Relaxed structures from a DFT study of Al(CH3)3 adsorbed on Mo(110) precovered with 7.1 CH3 per nm²

They can include metastable forms and reference structures, such as a clean host or a free molecule. Learned potentials proposed many of the starting structures, and made any amorphous part.

A slab (AlC11H33Mo64), relaxed in rev-vdW-DF2 with the first 32 atoms held:
109
Lattice="10.9074 0 0 -3.6358 10.2836 0 0 0 25" pbc="T T F"
Mo 0 0 6
Mo 2.727 0 6
Mo 5.454 0 6
Mo 8.181 0 6
Mo -0.909 2.571 6
Mo 1.818 2.571 6
Mo 4.545 2.571 6
Mo 7.272 2.571 6
Mo -1.818 5.142 6
Mo 0.909 5.142 6
Mo 3.636 5.142 6
Mo 6.363 5.142 6
Mo -2.727 7.713 6
Mo 0 7.713 6
Mo 2.727 7.713 6
Mo 5.454 7.713 6
Mo 0.909 1.285 8.226
Mo 3.636 1.285 8.226
Mo 6.363 1.285 8.226
Mo 9.089 1.285 8.226
Mo 0 3.856 8.226
Mo 2.727 3.856 8.226
Mo 5.454 3.856 8.226
Mo 8.181 3.856 8.226
Mo -0.909 6.427 8.226
Mo 1.818 6.427 8.226
Mo 4.545 6.427 8.226
Mo 7.272 6.427 8.226
Mo -1.818 8.998 8.226
Mo 0.909 8.998 8.226
Mo 3.636 8.998 8.226
Mo 6.363 8.998 8.226
Mo 2.729 0.006 10.443
Mo 1.81 2.588 10.421
Mo 9.982 2.572 10.442
Mo 6.396 5.136 10.446
Mo 9.074 5.13 10.446
Mo 0.01 7.687 10.439
Mo 8.177 0.012 10.499
Mo 10.882 0.02 10.451
Mo 4.551 2.594 10.483
Mo 7.276 2.551 10.47
Mo 0.918 5.121 10.483
Mo 3.632 5.152 10.464
Mo 2.714 7.707 10.455
Mo 5.457 7.723 10.49
Mo 8.156 7.729 10.462
Mo 1.824 10.27 10.477
Mo 0.868 1.268 12.542
Mo 4.549 6.417 12.527
Mo -1.827 8.989 12.529
Mo 3.59 1.228 12.58
Mo 0.031 3.865 12.588
Mo 5.398 3.868 12.588
Mo 8.229 3.928 12.619
Mo -0.901 6.523 12.592
Mo 9.06 1.364 12.721
Mo 1.788 6.502 12.672
Mo 6.355 8.925 12.737
Mo 3.556 9.021 12.681
Mo 0.855 9.083 12.679
Mo 6.399 1.3 12.759
Mo 2.704 3.797 12.788
Mo 7.299 6.389 12.79
C 3.4 7.222 14.281
C -2.898 9.989 14.284
H 5.445 2.081 14.499
C 1.24 3.694 14.618
C 4.073 4.009 14.633
C 7.942 5.012 14.648
H -0.784 6.902 14.648
C 0.344 6.861 14.554
H 3.391 8.306 14.638
C 0.24 10.162 14.59
H 1.079 0.709 14.655
H 3.573 0.955 14.742
H 10.149 2.042 14.652
H 0.126 3.873 14.715
H 8.522 4.039 14.694
H 5.182 4.175 14.717
C 6.546 7.455 14.674
H 2.504 6.793 14.772
H 4.24 6.772 14.839
H 5.848 8.327 14.802
H -2.201 9.258 14.752
H 7.05 9.828 14.796
Al 7.772 0.372 14.988
H 0.634 7.804 15.042
H 1.419 2.739 15.137
H 3.655 4.886 15.143
H -0.517 9.601 15.148
H 1.192 10.065 15.13
C 6.276 1.746 15.172
H 8.605 5.694 15.199
H 0.646 6.042 15.222
H 5.99 6.649 15.172
C 9.396 1.557 15.302
H 3.88 3.134 15.274
H 1.655 4.487 15.255
H 7.049 4.845 15.269
H 7.434 7.662 15.292
H 6.757 2.661 15.539
H 8.941 2.379 15.878
H 9.98 0.935 16
H 5.718 1.282 16.001
C 3.994 9.546 16.642
H 4.758 8.759 16.745
H 3.009 9.066 16.768
H 4.125 10.238 17.494

A slab (AlC11H33Mo64), relaxed in rev-vdW-DF2 with the first 32 atoms held:
109
Lattice="10.9074 0 0 -3.6358 10.2836 0 0 0 25" pbc="T T F"
Mo 0 0 6
Mo 2.727 0 6
Mo 5.454 0 6
Mo 8.181 0 6
Mo -0.909 2.571 6
Mo 1.818 2.571 6
Mo 4.545 2.571 6
Mo 7.272 2.571 6
Mo -1.818 5.142 6
Mo 0.909 5.142 6
Mo 3.636 5.142 6
Mo 6.363 5.142 6
Mo -2.727 7.713 6
Mo 0 7.713 6
Mo 2.727 7.713 6
Mo 5.454 7.713 6
Mo 0.909 1.285 8.226
Mo 3.636 1.285 8.226
Mo 6.363 1.285 8.226
Mo 9.089 1.285 8.226
Mo 0 3.856 8.226
Mo 2.727 3.856 8.226
Mo 5.454 3.856 8.226
Mo 8.181 3.856 8.226
Mo -0.909 6.427 8.226
Mo 1.818 6.427 8.226
Mo 4.545 6.427 8.226
Mo 7.272 6.427 8.226
Mo -1.818 8.998 8.226
Mo 0.909 8.998 8.226
Mo 3.636 8.998 8.226
Mo 6.363 8.998 8.226
Mo 2.717 0.017 10.444
Mo 8.189 0.002 10.443
Mo -0.902 2.575 10.45
Mo 7.263 10.275 10.448
Mo 5.44 0.015 10.477
Mo 1.83 2.542 10.458
Mo 4.554 2.579 10.476
Mo 7.26 2.564 10.456
Mo 0.9 5.149 10.48
Mo 3.62 5.145 10.488
Mo 6.37 5.147 10.454
Mo 9.092 5.132 10.455
Mo -2.698 7.711 10.453
Mo 0.013 7.703 10.489
Mo 2.714 7.731 10.457
Mo 5.447 7.714 10.46
Mo 9.06 1.241 12.611
Mo 0.936 1.306 12.614
Mo 6.365 1.326 12.584
Mo -0.012 3.828 12.586
Mo 2.713 3.933 12.618
Mo 8.227 3.86 12.613
Mo 4.564 6.439 12.598
Mo 7.194 6.399 12.604
Mo -1.868 8.925 12.604
Mo 6.353 9.001 12.598
Mo 0.901 9.055 12.561
Mo 5.493 3.839 12.691
Mo -0.959 6.44 12.743
Mo 3.618 8.982 12.669
Mo 3.568 1.297 12.774
Mo 1.845 6.399 12.786
C -1.192 4.433 14.449
C 1.956 8.326 14.416
C 5.408 9.937 14.438
C 5.349 2.028 14.452
C 5.746 5.857 14.451
C 2.174 1.314 14.641
C -1.503 7.7 14.631
H 9.128 0.752 14.714
H 1.04 1.233 14.708
H 8.7 4.02 14.732
H 2.794 4.082 14.725
C 2.357 5.124 14.664
H 6.76 6.253 14.746
H -1.873 8.77 14.703
H 1.152 9.016 14.792
H 4.446 1.524 14.864
H 6.218 1.452 14.867
H -0.428 3.735 14.876
H -1.087 5.431 14.919
H 1.724 7.341 14.877
H 2.884 8.663 14.924
H 5.382 3.008 14.971
H 5.68 4.877 14.962
H 5.036 6.536 14.976
H 6.267 9.465 14.972
H 4.494 9.598 14.961
H 2.514 0.434 15.214
H 2.378 2.212 15.245
H 1.424 5.063 15.247
H 3.09 5.703 15.247
H -2.28 7.16 15.197
H -0.582 7.702 15.238
H 7.217 3.171 16.63
H 10.211 1.641 16.664
H 7.101 4.919 16.966
H 0.769 2.563 17.077
Al -1.335 4.109 17.233
H 0.521 5.949 17.232
C -0.297 2.434 17.318
C 7.603 3.985 17.266
H -1.071 6.697 17.512
C -0.457 5.807 17.72
H -0.341 2.037 18.348
H 7.265 3.762 18.293
H -0.257 5.807 18.807

A slab (AlC11H33Mo64), relaxed in rev-vdW-DF2 with the first 32 atoms held:
109
Lattice="10.9074 0 0 -3.6358 10.2836 0 0 0 25" pbc="T T F"
Mo 0 0 6
Mo 2.727 0 6
Mo 5.454 0 6
Mo 8.181 0 6
Mo -0.909 2.571 6
Mo 1.818 2.571 6
Mo 4.545 2.571 6
Mo 7.272 2.571 6
Mo -1.818 5.142 6
Mo 0.909 5.142 6
Mo 3.636 5.142 6
Mo 6.363 5.142 6
Mo -2.727 7.713 6
Mo 0 7.713 6
Mo 2.727 7.713 6
Mo 5.454 7.713 6
Mo 0.909 1.285 8.226
Mo 3.636 1.285 8.226
Mo 6.363 1.285 8.226
Mo 9.089 1.285 8.226
Mo 0 3.856 8.226
Mo 2.727 3.856 8.226
Mo 5.454 3.856 8.226
Mo 8.181 3.856 8.226
Mo -0.909 6.427 8.226
Mo 1.818 6.427 8.226
Mo 4.545 6.427 8.226
Mo 7.272 6.427 8.226
Mo -1.818 8.998 8.226
Mo 0.909 8.998 8.226
Mo 3.636 8.998 8.226
Mo 6.363 8.998 8.226
Mo 2.687 0.013 10.427
Mo 5.441 0.009 10.437
Mo 8.203 0.011 10.444
Mo 7.266 2.582 10.44
Mo -1.785 5.112 10.437
Mo -0.904 2.591 10.466
Mo 1.819 2.584 10.472
Mo 4.51 2.58 10.488
Mo 0.94 5.131 10.478
Mo 3.62 5.137 10.461
Mo 6.372 5.123 10.474
Mo -0.009 7.703 10.469
Mo 2.741 7.711 10.452
Mo 5.457 7.71 10.456
Mo 8.174 7.71 10.461
Mo -3.623 10.279 10.485
Mo 7.334 6.413 12.524
Mo 0.877 9.029 12.514
Mo 0.92 1.24 12.588
Mo 6.317 1.234 12.579
Mo 8.984 1.225 12.592
Mo 3.708 1.291 12.639
Mo -0.023 3.811 12.649
Mo 5.496 3.932 12.605
Mo -0.895 6.473 12.6
Mo 3.555 8.953 12.593
Mo 1.942 6.409 12.703
Mo 4.611 6.447 12.666
Mo 6.275 8.992 12.71
Mo 8.202 3.827 12.791
Mo 2.686 3.903 12.824
Mo -1.791 9.008 12.778
C 6.192 7.171 14.315
C 2.029 8.297 14.297
H 2.866 2.439 14.536
C 1.484 0.156 14.601
C 5.07 1.191 14.575
C -1.272 3.757 14.64
C 6.799 3.904 14.613
H 1.845 7.228 14.648
C -1.275 7.672 14.621
C 5.486 10.219 14.578
H 6.144 0.862 14.702
H 8.739 1 14.653
H 0.884 1.109 14.72
H -0.14 3.756 14.728
H 5.673 4.05 14.686
H -0.768 6.663 14.7
H 5.229 6.729 14.703
H 6.988 6.535 14.764
H 2.977 8.587 14.805
H 1.23 8.85 14.832
H 6.28 8.133 14.855
H 2.431 0.347 15.127
H 4.525 0.411 15.128
H 4.982 2.123 15.14
H 4.669 9.663 15.069
H 9.349 2.861 15.213
H 6.994 2.978 15.173
C 2.656 3.274 15.24
H -1.568 4.64 15.226
H 7.169 4.739 15.223
H -2.203 7.566 15.203
H -0.595 8.299 15.218
H -2.721 9.721 15.208
H 6.345 10.206 15.265
Al 2.706 5.311 15.357
H 1.69 3.015 15.697
H 3.448 3.172 16.004
H 0.127 5.547 16.181
H 5.221 5.446 16.392
C 1.143 5.761 16.535
C 4.214 5.85 16.564
H 4.308 6.943 16.69
H 1.171 6.813 16.864
H 1.3 5.148 17.443
H 3.877 5.465 17.544

A slab (AlC11H33Mo64), relaxed in rev-vdW-DF2 with the first 32 atoms held:
109
Lattice="10.9074 0 0 -3.6358 10.2836 0 0 0 25" pbc="T T F"
Mo 0 0 6
Mo 2.727 0 6
Mo 5.454 0 6
Mo 8.181 0 6
Mo -0.909 2.571 6
Mo 1.818 2.571 6
Mo 4.545 2.571 6
Mo 7.272 2.571 6
Mo -1.818 5.142 6
Mo 0.909 5.142 6
Mo 3.636 5.142 6
Mo 6.363 5.142 6
Mo -2.727 7.713 6
Mo 0 7.713 6
Mo 2.727 7.713 6
Mo 5.454 7.713 6
Mo 0.909 1.285 8.226
Mo 3.636 1.285 8.226
Mo 6.363 1.285 8.226
Mo 9.089 1.285 8.226
Mo 0 3.856 8.226
Mo 2.727 3.856 8.226
Mo 5.454 3.856 8.226
Mo 8.181 3.856 8.226
Mo -0.909 6.427 8.226
Mo 1.818 6.427 8.226
Mo 4.545 6.427 8.226
Mo 7.272 6.427 8.226
Mo -1.818 8.998 8.226
Mo 0.909 8.998 8.226
Mo 3.636 8.998 8.226
Mo 6.363 8.998 8.226
Mo 2.729 0.006 10.443
Mo 1.81 2.588 10.421
Mo 9.982 2.572 10.442
Mo 6.396 5.136 10.446
Mo 9.073 5.13 10.446
Mo 0.01 7.686 10.439
Mo 8.177 0.012 10.499
Mo 10.882 0.02 10.451
Mo 4.551 2.594 10.483
Mo 7.276 2.552 10.47
Mo 0.917 5.121 10.483
Mo 3.632 5.151 10.464
Mo 2.714 7.706 10.456
Mo 5.457 7.723 10.49
Mo 8.156 7.73 10.462
Mo 1.824 10.269 10.477
Mo 0.868 1.268 12.542
Mo 4.549 6.416 12.527
Mo -1.828 8.989 12.529
Mo 3.59 1.228 12.58
Mo 0.031 3.865 12.588
Mo 5.398 3.868 12.588
Mo 8.229 3.927 12.619
Mo -0.901 6.522 12.592
Mo 9.061 1.363 12.721
Mo 1.789 6.501 12.671
Mo 6.354 8.926 12.736
Mo 3.555 9.021 12.681
Mo 0.854 9.082 12.68
Mo 6.399 1.299 12.76
Mo 2.704 3.798 12.789
Mo 7.3 6.389 12.791
C 3.399 7.223 14.281
C -2.898 9.988 14.284
H 5.444 2.079 14.504
H 10.149 2.04 14.648
C 1.242 3.692 14.617
C 4.074 4.008 14.632
C 7.939 5.011 14.648
H -0.783 6.899 14.647
C 0.345 6.86 14.553
H 3.389 8.306 14.637
C 0.242 10.163 14.59
H 1.081 0.708 14.653
H 3.575 0.956 14.742
H 0.127 3.871 14.714
H 8.52 4.039 14.694
H 5.184 4.173 14.716
C 6.544 7.455 14.674
H 2.503 6.794 14.772
H 4.239 6.774 14.839
H 5.847 8.328 14.802
H -2.2 9.256 14.75
H 7.052 9.827 14.799
Al 7.773 0.371 14.988
H 0.633 7.803 15.043
H 1.419 2.736 15.136
H 3.657 4.886 15.143
H 1.193 10.065 15.131
C 6.277 1.745 15.174
H 8.601 5.694 15.199
H 0.648 6.041 15.221
H 5.988 6.649 15.172
H -0.517 9.603 15.15
C 9.397 1.557 15.301
H 3.88 3.134 15.274
H 1.657 4.484 15.255
H 7.045 4.844 15.269
H 7.432 7.663 15.293
H 6.759 2.659 15.541
H 8.943 2.381 15.875
H 9.981 0.937 15.999
H 5.721 1.28 16.005
C 3.997 9.541 16.641
H 4.763 8.755 16.741
H 3.013 9.059 16.765
H 4.128 10.232 17.493

A slab (AlC11H33Mo64), relaxed in rev-vdW-DF2 with the first 32 atoms held:
109
Lattice="10.9074 0 0 -3.6358 10.2836 0 0 0 25" pbc="T T F"
Mo 0 0 6
Mo 2.727 0 6
Mo 5.454 0 6
Mo 8.181 0 6
Mo -0.909 2.571 6
Mo 1.818 2.571 6
Mo 4.545 2.571 6
Mo 7.272 2.571 6
Mo -1.818 5.142 6
Mo 0.909 5.142 6
Mo 3.636 5.142 6
Mo 6.363 5.142 6
Mo -2.727 7.713 6
Mo 0 7.713 6
Mo 2.727 7.713 6
Mo 5.454 7.713 6
Mo 0.909 1.285 8.226
Mo 3.636 1.285 8.226
Mo 6.363 1.285 8.226
Mo 9.089 1.285 8.226
Mo 0 3.856 8.226
Mo 2.727 3.856 8.226
Mo 5.454 3.856 8.226
Mo 8.181 3.856 8.226
Mo -0.909 6.427 8.226
Mo 1.818 6.427 8.226
Mo 4.545 6.427 8.226
Mo 7.272 6.427 8.226
Mo -1.818 8.998 8.226
Mo 0.909 8.998 8.226
Mo 3.636 8.998 8.226
Mo 6.363 8.998 8.226
Mo 2.72 0.019 10.446
Mo 8.19 0.004 10.443
Mo 7.268 2.563 10.445
Mo 7.263 10.274 10.45
Mo 5.446 0.01 10.474
Mo 1.827 2.542 10.453
Mo -0.903 2.575 10.453
Mo 4.553 2.581 10.464
Mo 0.893 5.149 10.48
Mo 3.607 5.145 10.474
Mo 9.09 5.134 10.463
Mo 6.369 5.155 10.456
Mo -2.697 7.71 10.462
Mo 0.014 7.704 10.486
Mo 2.721 7.721 10.468
Mo 5.443 7.711 10.47
Mo 9.054 1.247 12.612
Mo 0.942 1.308 12.616
Mo 6.365 1.313 12.59
Mo -0.006 3.829 12.585
Mo 5.46 3.805 12.619
Mo 2.716 3.935 12.611
Mo 8.208 3.869 12.612
Mo 7.179 6.407 12.63
Mo -1.859 8.93 12.612
Mo 6.359 9.017 12.595
Mo 0.901 9.06 12.559
Mo 4.606 6.431 12.651
Mo 3.619 8.996 12.668
Mo 3.569 1.299 12.757
Mo -0.954 6.446 12.751
Mo 1.854 6.408 12.77
C -1.188 4.476 14.389
C 1.977 8.306 14.384
C 5.421 9.95 14.444
C 5.409 2.152 14.482
C 2.196 1.326 14.643
C 2.418 5.157 14.643
C 5.778 6.21 14.604
C -1.465 7.717 14.645
H 9.144 0.761 14.731
H 1.066 1.208 14.714
H 2.825 4.104 14.713
H 8.722 4.053 14.72
H -1.825 8.79 14.72
H 5.493 3.221 14.808
H 6.87 6.408 14.799
H 1.177 9.008 14.753
H 6.304 1.603 14.874
H 4.487 1.721 14.919
H -0.439 3.79 14.862
H -1.101 5.438 14.926
H 1.733 7.329 14.853
H 2.897 8.639 14.909
H 6.282 9.47 14.969
H 4.506 9.607 14.962
H 5.579 5.265 15.136
H 5.266 7.027 15.15
H 2.568 0.459 15.218
H 2.379 2.235 15.237
H 1.494 5.13 15.246
H 3.181 5.723 15.201
H -2.232 7.182 15.226
H -0.532 7.713 15.232
H 8.244 2.36 16.57
H 7.541 3.984 16.776
H 2.695 9.929 17.005
H 0.924 10.123 16.989
H 4.245 4.342 17.085
Al 5.709 2.177 17.184
C 7.526 2.951 17.162
C 5.496 0.229 17.425
H 3.207 2.921 17.352
C 4.187 3.364 17.59
H 7.93 2.996 18.189
H 1.82 10.273 18.502
H 4.177 3.578 18.674
